Relaxed crystal structures

K3BiO4 (P2/c), relaxed in r2SCAN:
{"group": "P2/c", "cell": {"a": 6.619, "b": 7.426, "c": 5.952, "beta": 109.17}, "sites": [["Bi", "2e", 0, 0.119, 0.25], ["K", "2e", 0, 0.6128, 0.25], ["K", "2f", 0.5, 0.8892, 0.25], ["K", "2f", 0.5, 0.3859, 0.25], ["O", "4g", 0.1787, 0.0925, -0.0048], ["O", "4g", 0.2166, 0.31, 0.4396]]}
